Relaxed point defects in Fe5Ga (Cmmm)

Each is one defect in a periodic cell, named by the atoms that it adds and removes. Nearby atoms may have rearranged, and its site needn't be the most stable one. Unless it was free, the lattice is the bulk crystal's, which may come from another functional.

One interstitial S atom (Fe60Ga12S, net moment 156.5 μB), relaxed in r2SCAN with the lattice free:
73
Lattice="6.0393 -6.0357 6.076 6.0641 6.0613 6.076 -6.0393 6.0357 6.076" pbc="T T T"
Fe 0.004 -0.002 3.04
Fe -2.043 2.112 3.021
Fe 1.998 2.059 3.044
Ga 2.04 -0.011 4.542
Fe 0 2.001 4.543
Fe 4.045 -1.965 4.573
Fe 4.034 1.989 4.564
Fe -1.993 4.066 4.556
Fe 2.038 4.068 4.564
Fe 3.986 -3.981 6.078
Fe 2.061 -2.059 6.078
Fe 6.031 -2.088 6.078
Fe 4.043 0.02 6.078
Fe 0.053 0.063 6.078
Fe -2.012 2.095 6.078
Fe 2.012 2.054 6.078
Fe 6.052 2.074 6.078
Fe 0.02 3.983 6.078
Fe 4.06 4.003 6.078
Fe -2.039 6.005 6.078
Fe 2.028 6.037 6.078
Fe 6.019 5.994 6.078
Fe 5.941 -4.072 7.638
Fe 4.045 -1.965 7.583
Ga 2.04 -0.011 7.614
Ga 6.07 0.008 7.581
Fe 0 2.001 7.612
Fe 4.034 1.989 7.592
Fe -1.993 4.066 7.6
Fe 2.038 4.068 7.592
Fe 6.072 4.055 7.612
Ga 0.002 6.049 7.581
Ga 4.032 6.068 7.614
Ga -4.009 5.898 7.69
Fe 6.048 -2.047 9.119
Fe 0.004 -0.002 9.116
Fe 4.065 0.006 9.092
Fe 8.046 0.015 9.14
Fe -2.043 2.112 9.134
Fe 1.998 2.059 9.112
Fe 6.063 2.068 9.113
Fe 8.115 3.944 9.134
Fe 0.009 3.989 9.113
Fe 4.074 3.998 9.112
Fe -1.974 6.042 9.14
Fe 2.007 6.051 9.092
Fe 0.024 8.103 9.119
Ga 2.03 -0.138 10.541
Ga 4.041 6.194 10.541
Ga 10.072 0.032 10.618
Fe 4.061 1.943 10.574
Fe -0.098 1.964 10.594
Fe 8.066 1.987 10.649
Fe 2.011 4.114 10.574
Fe 6.17 4.093 10.594
Fe 2.026 8.026 10.632
Fe 0.032 10.091 10.619
Ga 6.041 0.013 10.651
Ga 0.031 6.043 10.651
Fe 1.638 1.585 12.154
Fe 6.08 2.109 12.154
S 3.036 3.028 12.154
Fe 4.433 4.472 12.154
Fe 2.072 6.087 12.154
Fe 2.044 9.998 12.154
Fe 4.061 1.943 13.734
Fe 8.066 1.987 13.659
Fe 2.011 4.114 13.734
Fe 6.17 4.093 13.714
Fe 2.026 8.026 13.676
Ga 4.041 6.194 13.766
Fe 8.115 3.945 15.173
Fe 4.074 3.998 15.196
